Relaxed surfaces of Y3Sc2Ga3O12 (Ibca)

Miller indices refer to the conventional cell with roughly a = 12.5 Å, b = 12.5 Å, c = 12.5 Å. A slab's termination, or an adsorbate's site, needn't be the most stable one. Unless it was free, the lattice is the bulk crystal's, which may come from another functional.

A (102) slab (48 Ga, 192 O, 32 Sc and 48 Y atoms), relaxed in r2SCAN with the first 130 atoms held:
320
Lattice="12.3889 0 0 0 28.1825 0 0 0 26.2518" pbc="T T F"
O 7.386 3.885 11.052
O 9.684 9.835 11.132
O 1.856 13.41 11.128
O 11.198 17.977 11.052
O 8.9 23.927 11.132
O 4.339 27.501 11.128
Y 0 5.414 11.164
Sc 6.194 5.43 11.156
Sc 0 19.521 11.156
Y 6.194 19.506 11.164
O 1.191 3.414 11.283
O 2.399 5.895 11.311
O 5.003 17.506 11.283
O 3.796 19.987 11.311
O 11.678 7.615 11.505
O 6.906 21.706 11.505
O 6.906 7.168 11.724
O 11.678 21.259 11.724
Y 9.292 0.449 11.825
O 5.86 9.611 11.849
Y 9.292 14.54 11.825
O 0.334 23.703 11.849
Ga 3.097 0.47 11.866
Sc 3.097 3.991 11.862
Sc 9.292 3.991 11.862
Ga 3.097 7.511 11.859
Y 9.292 7.532 11.9
Y 1.56 11.036 11.862
Ga 4.684 11.036 11.862
Y 7.754 11.036 11.862
Ga 10.878 11.036 11.862
O 5.86 12.461 11.876
Ga 3.097 14.561 11.866
Sc 3.097 18.082 11.862
Sc 9.292 18.082 11.862
Ga 3.097 21.603 11.859
Y 9.292 21.623 11.9
Ga 1.511 25.127 11.862
Y 4.635 25.127 11.862
Ga 7.705 25.127 11.862
Y 10.829 25.127 11.862
O 0.334 26.552 11.876
O 11.678 0.813 12.001
O 6.906 14.904 12.001
O 6.906 0.366 12.22
O 11.678 14.457 12.22
O 3.796 2.086 12.414
O 5.003 4.567 12.442
O 2.399 16.177 12.414
O 1.191 18.658 12.442
Sc 0 2.551 12.568
Y 6.194 2.567 12.561
O 1.856 8.663 12.597
O 9.684 12.237 12.593
Sc 6.194 16.642 12.568
Y 0 16.658 12.561
O 4.339 22.754 12.597
O 8.9 26.328 12.593
O 11.198 4.096 12.673
O 7.386 18.187 12.673
O 8.593 2.388 13.031
O 12.055 10.175 12.997
O 9.99 16.479 13.031
O 6.528 24.266 12.997
O 4.339 7.39 13.221
O 1.856 21.482 13.221
O 8.9 5.514 13.251
Ga 0 8.196 13.255
Ga 6.194 8.196 13.255
O 8.05 9.002 13.289
O 3.489 10.879 13.259
O 9.684 19.605 13.251
Ga 0 22.288 13.255
Ga 6.194 22.288 13.255
O 10.533 23.094 13.289
O 2.705 24.97 13.259
O 0.334 6.218 13.513
O 3.796 14.005 13.479
O 5.86 20.309 13.513
O 2.399 28.096 13.479
O 1.191 12.297 13.838
O 5.003 26.388 13.838
O 2.705 4.156 13.917
O 10.533 7.73 13.913
Sc 0 13.842 13.942
Y 6.194 13.826 13.95
O 3.489 18.247 13.917
O 8.05 21.821 13.913
Y 0 27.917 13.95
Sc 6.194 27.933 13.942
O 9.99 0.216 14.096
O 7.386 11.826 14.069
O 8.593 14.307 14.096
O 11.198 25.917 14.069
O 0.711 1.936 14.29
O 5.483 16.027 14.29
O 5.483 1.489 14.509
O 0.711 15.58 14.509
Ga 9.292 1.832 14.644
O 6.528 3.932 14.634
Ga 1.511 5.357 14.648
Y 4.635 5.357 14.648
Ga 7.705 5.357 14.648
Y 10.829 5.357 14.648
Y 3.097 8.861 14.61
Sc 3.097 12.402 14.648
Sc 9.292 12.402 14.648
Ga 9.292 15.923 14.644
O 12.055 18.023 14.634
Y 1.56 19.448 14.648
Ga 4.684 19.448 14.648
Y 7.754 19.448 14.648
Ga 10.878 19.448 14.648
Y 3.097 22.952 14.61
Sc 3.097 26.493 14.648
Sc 9.292 26.493 14.648
Y 3.097 1.852 14.686
O 6.528 6.781 14.661
Ga 9.292 8.881 14.652
Y 3.097 15.944 14.686
O 12.055 20.873 14.661
Ga 9.292 22.972 14.652
O 5.483 9.224 14.786
O 0.711 23.316 14.786
O 0.711 8.778 15.005
O 5.483 22.869 15.005
O 9.99 10.497 15.199
O 11.198 12.978 15.227
O 8.593 24.588 15.199
O 7.386 27.07 15.227
O 10.829 6.161 7.641
O 7.755 20.252 7.641
O 1.62 4.527 7.796
O 4.574 18.618 7.796
O 5.993 3.186 7.986
Ga 12.28 5.147 7.999
O 2.397 11.322 7.999
O 0.201 17.278 7.986
Ga 6.304 19.238 7.999
O 3.798 25.413 7.999
O 9.584 1.129 8.088
O 8.783 11.748 8.12
O 8.999 15.22 8.088
O 9.801 25.839 8.12
O 8.345 4.699 8.309
Ga 6.584 4.849 8.256
O 2.054 8.087 8.304
O 5.222 9.736 8.341
O 10.239 18.791 8.309
Ga 11.999 18.94 8.256
O 4.14 22.178 8.304
O 0.972 23.827 8.341
O 3.299 1.357 8.399
Sc 6.515 11.282 8.389
O 2.896 15.448 8.399
Sc 12.069 25.374 8.389
Y 0.313 11.33 8.538
Y 5.881 25.422 8.538
O 11.249 9.566 8.564
O 7.334 23.657 8.564
O 0.733 13.398 8.751
O 5.462 27.489 8.751
Ga 9.498 6.088 8.884
Ga 9.062 13.431 8.855
Ga 9.086 20.18 8.884
Ga 9.521 27.522 8.855
Y 2.759 6.159 8.988
Sc 3.134 9.712 8.952
O 5.39 12.676 8.988
Y 3.435 20.25 8.988
Sc 3.061 23.804 8.952
O 0.805 26.767 8.988
O 12.287 1.134 9.127
Ga 10.817 2.146 9.073
Y 7.822 2.206 9.147
Ga 4.625 2.404 9.052
Y 1.579 2.577 9.131
O 11.73 3.746 9.101
Sc 9.349 9.744 9.111
Y 3.045 13.204 9.065
O 6.297 15.226 9.127
Ga 7.766 16.237 9.073
Y 10.761 16.298 9.147
Ga 1.57 16.495 9.052
Y 4.616 16.668 9.131
O 6.853 17.838 9.101
Sc 9.235 23.836 9.111
Y 3.149 27.295 9.065
O 5.695 6.073 9.206
O 0.5 20.164 9.206
O 8.685 7.77 9.31
O 9.898 21.861 9.31
O 0.563 6.299 9.357
Sc 0.194 8.297 9.427
O 5.631 20.39 9.357
Sc 6.001 22.389 9.427
O 3.622 3.786 9.847
Y 6.11 8.408 9.84
O 7.411 10.211 9.802
O 2.573 17.878 9.847
Y 0.084 22.499 9.84
O 11.172 24.302 9.802
O 8.042 0.039 9.852
O 10.541 14.13 9.852
O 1.203 9.872 10.005
O 4.992 23.963 10.005
O 5.883 1.727 10.259
O 3.937 7.974 10.285
O 0.311 15.818 10.259
O 2.257 22.065 10.285
O 7.998 13.181 10.389
Ga 0.031 13.839 10.446
Ga 6.104 13.812 10.414
O 10.585 27.272 10.389
Ga 0.091 27.903 10.414
Ga 6.164 27.93 10.446
O 9.622 2.377 10.518
O 3.455 11.137 10.535
O 8.961 16.468 10.518
O 2.74 25.228 10.535
O 1.859 0.557 10.578
O 4.336 14.648 10.578
O 9.905 5.621 10.672
O 12.038 11.904 10.749
O 8.679 19.713 10.672
O 6.545 25.995 10.749
O 10.507 3.001 15.384
Sc 6.253 10.929 15.412
Y 12.377 10.958 15.367
O 8.076 17.093 15.384
Y 6.207 25.049 15.367
Sc 12.33 25.02 15.412
O 2.716 6.572 15.466
O 3.479 20.663 15.466
O 4.978 12.41 15.585
O 1.216 26.501 15.585
O 0.44 4.45 15.828
O 2.345 10.786 15.791
O 5.754 18.542 15.828
O 3.849 24.877 15.791
O 7.996 1.716 15.957
Ga 12.307 2.42 16.039
O 8.899 5.139 16.02
O 2.734 13.98 15.985
O 10.587 15.808 15.957
Ga 6.276 16.512 16.039
O 9.684 19.231 16.02
O 3.46 28.071 15.985
Ga 6.18 2.492 16.097
Ga 0.014 16.583 16.097
O 11.941 0.499 16.195
O 4.3 3.416 16.157
O 6.642 14.59 16.195
O 1.894 17.508 16.157
O 8.727 8.218 16.324
O 9.857 22.31 16.324
O 11.175 6.5 16.606
Y 6.434 8.029 16.612
O 7.408 20.591 16.606
Y 12.15 22.12 16.612
Sc 12.297 8.109 16.745
Sc 6.287 22.2 16.745
O 1.878 2.012 16.805
O 4.316 16.104 16.805
O 8.977 12.538 16.857
O 9.607 26.629 16.857
O 4.94 6.236 17.009
O 7.019 10.117 17.026
O 1.255 20.327 17.009
O 11.565 24.209 17.026
Ga 2.849 3.452 17.249
Y 10.916 13.95 17.207
Ga 3.345 17.544 17.249
Y 7.668 28.041 17.207
Y 9.244 10.338 17.264
O 0.192 12.269 17.3
Ga 1.529 13.472 17.264
Y 4.775 13.798 17.343
Y 9.34 24.429 17.264
O 6.002 26.36 17.3
Ga 4.666 27.564 17.264
Y 1.42 27.89 17.343
O 5.72 0.947 17.389
O 3.583 8.904 17.364
O 11.292 9.627 17.375
O 0.474 15.038 17.389
O 2.612 22.995 17.364
O 7.292 23.718 17.375
Y 9.462 3.086 17.485
Sc 9.284 6.414 17.456
Sc 2.937 6.838 17.453
Ga 3.045 10.646 17.453
Y 9.122 17.177 17.485
Sc 9.299 20.505 17.456
Sc 3.258 20.929 17.453
Ga 3.149 24.737 17.453
O 6.94 3.575 17.562
Ga 7.772 13.897 17.61
O 11.644 17.666 17.562
Ga 10.811 27.988 17.61
O 11.708 2.988 17.734
O 6.876 17.079 17.734
Y 12.285 5.058 17.975
O 1.077 7.133 17.999
Y 6.298 19.149 17.975
O 5.117 21.224 17.999
O 9.439 0.917 18.131
Sc 6.134 5.168 18.148
O 3.063 12.32 18.131
O 9.145 15.008 18.131
Sc 0.06 19.259 18.148
O 3.131 26.411 18.131
O 2.45 4.865 18.214
O 7.359 6.646 18.188
O 3.744 18.957 18.214
O 11.224 20.737 18.188
O 10.095 5.012 18.567
O 6.39 13.254 18.552
O 8.488 19.103 18.567
O 12.194 27.345 18.552

A (031) slab (36 Ga, 144 O, 24 Sc and 36 Y atoms), relaxed in r2SCAN with the first 102 atoms held:
240
Lattice="12.6516 0 0 -6.3258 19.6179 0 0 0 28.4277" pbc="T T F"
O 1.89 3.2 11.848
O 6.077 1.953 11.866
O 9.226 7.966 11.87
O 7.034 10.019 11.887
Ga 0 3.912 11.963
Ga 6.326 3.912 11.963
Sc -3.163 13.721 11.963
Sc 3.163 13.721 11.963
O -0.708 17.422 12.04
O 10.762 4.624 12.078
O 6.575 5.87 12.061
O -2.901 19.476 12.057
O 3.919 11.777 12.197
O 7.034 16.691 12.283
O 2.901 6.498 12.358
Y -3.163 17.15 12.443
O 8.215 3.411 12.482
Y 6.326 12.209 12.467
Ga 0 12.253 12.452
O 5.116 14.267 12.518
Ga 3.163 17.165 12.489
O -1.21 13.615 12.735
O 6.077 19.152 12.671
Y 1.577 0.968 12.943
Sc 4.766 0.968 12.943
Y 7.903 0.968 12.943
Sc 11.092 0.968 12.943
O 2.407 9.529 12.945
O 8.732 12.025 12.941
O -0.249 2.403 13.215
O 5.116 7.939 13.151
Y 3.163 4.404 13.443
Ga 9.489 4.389 13.397
O -1.21 7.287 13.368
Y 0 9.345 13.419
Ga 6.326 9.301 13.434
O 1.89 18.144 13.404
O -3.425 15.057 13.528
O 0.708 4.864 13.602
O -2.407 9.777 13.689
O 3.425 2.078 13.829
O 5.617 4.132 13.846
O 0.249 15.684 13.825
O 4.436 16.93 13.808
Sc 3.163 7.834 13.923
Sc 9.489 7.834 13.923
Ga 0 17.642 13.923
Ga 6.326 17.642 13.923
O 0.708 11.535 13.999
O 2.901 13.589 14.016
O -4.436 18.355 14.038
O -0.249 19.601 14.02
O 8.732 5.89 14.156
O 5.617 10.803 14.243
O 9.751 0.61 14.318
Y 6.326 6.322 14.426
Ga 0 6.366 14.411
Ga -3.163 11.278 14.448
Y 3.163 11.263 14.402
O -1.89 17.141 14.441
O 7.536 8.38 14.477
O 6.575 13.264 14.63
O 1.21 7.728 14.694
O 10.245 3.642 14.904
O 3.919 6.138 14.9
Y -1.577 14.699 14.902
Sc 1.56 14.699 14.902
Y 4.749 14.699 14.902
Sc 7.885 14.699 14.902
O 7.536 2.052 15.11
O 6.575 16.133 15.174
O 1.21 1.4 15.327
Ga 6.326 3.414 15.393
Y 0 3.458 15.379
O -1.89 12.256 15.363
Ga -3.163 18.119 15.356
Y 3.163 18.135 15.402
O 3.425 9.169 15.487
O 2.407 3.89 15.648
O 5.617 18.594 15.562
O -0.249 9.797 15.784
O 8.215 11.043 15.767
O 2.901 15.809 15.788
O 0.708 17.862 15.805
Sc 3.163 1.946 15.882
Sc 9.489 1.946 15.882
Ga 0 11.755 15.882
Ga 6.326 11.755 15.882
O -0.708 5.648 15.958
O 9.751 7.701 15.975
O 4.436 12.467 15.997
O 0.249 13.714 15.98
O 3.919 0.003 16.115
O 7.034 4.916 16.202
O -3.425 14.341 16.277
Y 6.326 0.434 16.385
Ga 0 0.478 16.37
O 5.116 2.493 16.436
Ga 3.163 5.391 16.407
Y 9.489 5.375 16.361
O 1.89 11.254 16.401
O 6.077 7.377 16.589
O -3.032 12.376 7.612
O 6.221 13.592 7.988
O 3.319 11.431 8.106
O 1.789 14.953 8.079
O -1.436 16.48 8.203
O -4.087 15.241 8.421
Ga 0.094 15.58 8.452
Ga 6.873 15.063 8.732
Y 3.14 9.306 8.777
O -0.08 11.166 8.815
Sc -1.622 12.465 8.821
Sc 4.728 12.581 8.833
Y 8.034 12.261 8.94
O 8.636 1.718 9.09
Y 1.549 12.619 9.162
O 11.483 0.028 9.32
Ga -2.856 16.233 9.313
O -0.351 14.002 9.369
O 2.996 7.259 9.487
O 8.125 10.185 9.487
O 3.84 1.961 9.585
Y 3.039 15.934 9.613
O -1.133 19.29 9.611
Y 6.485 1.702 9.666
Ga -0.198 1.46 9.826
O 5.742 16.003 9.828
O 0.87 16.711 9.834
O 6.476 7.809 9.945
O 3.533 13.791 9.899
Sc 9.466 0.202 9.996
O -1.739 8.928 10.007
O 5.912 11.575 9.967
Sc -3.042 19.601 10.034
O 9.374 5.741 10.05
O -3.851 17.703 10.062
O 7.016 3.716 10.163
Ga 6.465 9.688 10.157
Ga -0.134 9.817 10.172
O 1.9 10.382 10.168
O -0.825 2.991 10.313
Y 9.318 3.572 10.428
O -2.878 12.355 10.376
O 1.239 0.567 10.504
O 4.458 9.325 10.485
Ga 0.015 18.211 10.526
Ga 3.26 3.232 10.645
Y 6.295 18.166 10.618
O 0.264 5.442 10.792
Sc 7.944 6.786 10.843
O 3.85 17.821 10.841
O 1.273 19.52 10.821
Sc 1.629 6.785 10.875
O 7.481 13.858 11.05
O -2.393 15.487 10.993
Y -1.548 6.843 11.074
Y 4.775 6.908 11.088
O 0.432 8.281 11.243
Y -3.12 10.137 11.292
O 4.395 4.428 11.355
O 1.246 13.145 11.403
Ga 3.198 10.259 11.5
Ga 6.328 15.189 11.539
O 9.782 1.314 11.562
Y -0.088 15.222 11.555
O -0.718 10.772 11.701
O 2.433 15.62 11.748
O 11.391 1.74 16.67
O 8.725 0.142 16.761
Y 7.897 8.697 16.886
Sc -1.544 8.776 16.86
Y 1.599 8.809 16.867
Sc 4.759 8.805 16.881
O -3.81 17.318 16.873
O -1.21 15.682 16.967
O 6.133 10.21 17.116
O 1.91 6.409 17.237
O 5.083 15.164 17.342
Y 6.41 17.161 17.274
O 9.141 3.282 17.351
Y -3.252 12.125 17.371
Ga 3.153 12.22 17.408
Ga -0.11 17.14 17.364
O 7.112 12.708 17.474
O 0.349 3.813 17.593
O 4.476 5.174 17.648
O -0.756 11.914 17.745
Ga 0.078 5.751 17.776
O -2.944 9.818 17.801
Sc -3.157 15.581 17.796
Sc 3.107 15.68 17.819
O -5.488 19.198 17.773
Ga 6.399 5.803 17.936
O -0.198 7.837 17.895
O 3.954 17.758 17.866
O 2.934 1.783 18.029
O 2.368 13.794 17.972
O 8.243 6.535 18.081
O -1.18 18.396 18.115
Y -3.232 19.246 18.135
O 10.864 5.398 18.195
O 3.434 8.377 18.237
Y 0.1 14.137 18.201
O 1.168 16.156 18.274
Ga 3.34 19.441 18.304
O 6.563 1.552 18.407
Ga 6.363 14.203 18.405
O 7.565 15.623 18.442
Y 4.876 3.12 18.607
O 3.893 11.195 18.694
Y 11.098 3.088 18.874
Sc 8.05 2.838 18.972
O 6.654 4.252 18.975
O 1.283 9.953 18.965
O -2.252 14.209 18.98
Sc 1.575 3.148 19.084
Y 6.01 11.31 19.23
O 9.682 1.251 19.309
Ga -0.095 11.055 19.293
Ga 9.529 5.919 19.411
Y 3.05 6.228 19.391
O 7.558 9.251 19.422
O 5.521 6.769 19.485
O 0.775 5.848 19.551
O 3.217 4.067 19.795
Sc -3.041 9.448 19.796
Sc 3.11 9.545 19.815
O -3.358 11.663 19.75
O 5.829 13.307 19.84
O 0.115 2.442 19.992
O 9.367 4.175 20.003
Ga 6.13 8.312 20.013
O 10.188 7.517 20.119
Y 0.065 7.85 20.096
Ga -2.052 12.804 20.094
O -1.128 9.875 20.24
O -0.249 12.723 20.218
O 2.214 7.965 20.645
O 5.065 9.65 20.557

A (101) slab (24 Ga, 96 O, 16 Sc and 24 Y atoms), relaxed in r2SCAN with the first 93 atoms held:
160
Lattice="10.8114 0 0 3.7131 10.1538 0 0 0 33.7647" pbc="T T F"
O 6.473 4.932 11.913
O 1.452 3.941 12.08
O 0.636 1.312 12.214
Y 2.844 1.988 12.582
Y 10.043 3.242 12.615
O 9.004 5.427 12.562
Sc 10.096 7.058 12.57
Ga 6.521 8.337 12.582
O 7.519 9.888 12.57
O 13.001 9.496 12.826
O 3.765 5.932 12.853
O 4.723 8.596 12.921
O 12.007 6.94 12.957
O 5.051 2.078 13.324
O 7.83 3.209 13.472
Ga 0.14 0.098 13.693
Sc 5.546 0.098 13.693
Sc 1.997 5.175 13.693
Ga 7.403 5.175 13.693
O 6.975 7.141 13.913
O 9.754 8.272 14.061
O 2.798 3.41 14.429
O 10.082 1.754 14.464
O 11.04 4.418 14.532
O 1.804 0.854 14.559
O 7.286 0.462 14.815
Ga 8.284 2.013 14.803
Sc 4.71 3.292 14.815
O 5.801 4.923 14.823
Y 4.762 7.108 14.77
Y 11.962 8.362 14.803
O 3.358 9.038 15.171
O 2.542 6.409 15.306
O 8.333 5.418 15.472
O 8.376 10.113 15.591
Ga 2.857 0.154 15.907
Y 1.097 2.67 15.907
Ga 10.119 5.231 15.907
Y 8.36 7.747 15.907
O 6.132 8.544 16.223
O 10.557 6.972 16.342
O 7.901 2.597 16.509
O 5.152 2.734 16.643
Y 6.482 0.753 17.045
Y 6.545 4.575 17.012
Ga 2.96 5.848 17.012
O 4.758 6.253 17
O 11.891 9.18 16.992
Sc 13.797 9.645 16.999
O 2.56 1.382 17.256
O 10.566 4.086 17.283
O 10.63 1.327 17.386
O 2.585 4.072 17.351
O 7.388 6.618 17.754
O 9.405 8.839 17.901
Ga 3.842 2.686 18.122
Sc 9.247 2.686 18.122
Sc 5.698 7.762 18.122
Ga 11.104 7.762 18.122
O 12.803 6.686 18.343
O 4.009 8.907 18.491
O 5.098 1.3 18.894
O 7.865 4.045 18.858
O 7.929 1.285 18.962
O 5.123 3.989 18.989
Y 1.138 0.796 19.233
Y 12.012 4.619 19.199
Sc 8.411 5.88 19.245
O 6.638 9.272 19.245
Ga 8.437 9.677 19.233
O 10.317 6.345 19.253
O 2.531 2.637 19.601
O 10.593 2.774 19.735
O 11.651 8.553 19.902
O 5.265 6.981 20.021
Ga 8.376 0.141 20.337
Y 6.586 2.701 20.337
Ga 4.827 5.218 20.337
Y 3.037 7.778 20.337
O 3.02 5.412 20.653
O 13.875 10.107 20.772
O 8.854 9.116 20.939
O 8.038 6.487 21.073
O 1.883 0.448 21.422
Sc 2.974 2.079 21.429
Ga 10.21 3.359 21.441
O 11.208 4.909 21.429
Y 10.246 7.163 21.441
Y 6.634 8.417 21.475
O 7.454 0.954 21.712
O 5.879 4.517 21.685
O 4.885 1.961 21.816
O 8.413 3.617 21.78
O 4.063 7.688 7.699
O 12.124 7.609 7.903
O 8.191 1.173 7.966
O 4.474 4.11 8.111
Sc 6.352 4.419 8.06
Y 13.513 9.355 8.277
Y 2.863 5.969 8.37
Ga 6.593 0.655 8.481
O 6.833 6.18 8.547
O 9.708 9.15 8.687
O 10.685 1.266 8.884
O 6.326 9.566 9
O 2.11 3.868 9.07
Sc 5.518 7.773 9.111
Sc 9.198 2.485 9.339
O 5.382 1.656 9.374
Ga 3.723 2.922 9.435
Ga 11.013 7.818 9.372
O 7.435 3.692 9.496
Sc 1.198 0.579 10.143
O 4.245 6.331 10.12
O 3.993 8.973 10.078
O 12.259 6.342 10.173
O 12.183 9.101 10.164
Y 8.085 9.677 10.226
O 10.05 4.13 10.251
O 2.999 1.474 10.449
Ga 11.856 4.546 10.388
Y 8.071 5.756 10.437
O 9.667 7.376 10.611
O 6.909 7.691 10.901
O 4.341 3.498 11.122
O 8.652 1.868 11.163
Y 6.42 2.618 11.518
Ga 4.723 5.236 11.483
Y 2.918 7.707 11.537
Ga 8.245 0.11 11.562
O 6.437 0.294 11.802
O 12.488 7.306 22.277
O 4.419 8.306 22.373
Ga 0.166 0.184 22.595
Sc 5.8 0.266 22.645
Ga 7.554 5.18 22.561
Sc 2.091 5.267 22.63
O 10.61 2.12 22.73
O 2.538 3.308 22.844
O 9.22 5.932 23.302
Ga 4.872 6.855 23.357
O 6.664 6.938 23.359
O 10.275 8.557 23.387
O 7.687 9.546 23.549
Y 8.314 2.249 23.724
O 13.073 10.021 23.667
Y 5.003 3.309 23.758
O 3.889 5.503 23.811
Sc 12.175 8.38 23.851
O 7.02 4.089 24.019
O 6.268 1.465 24.138
O 1.217 0.491 24.247
Ga 2.994 0.588 24.42
O 11.85 5.091 24.361
Y 1.086 2.811 24.49
Y 8.556 7.615 24.496
Ga 10.061 5.165 24.884
O 3.348 2.171 25.118
O 9.812 3.351 25.074
O 9.642 6.592 25.928
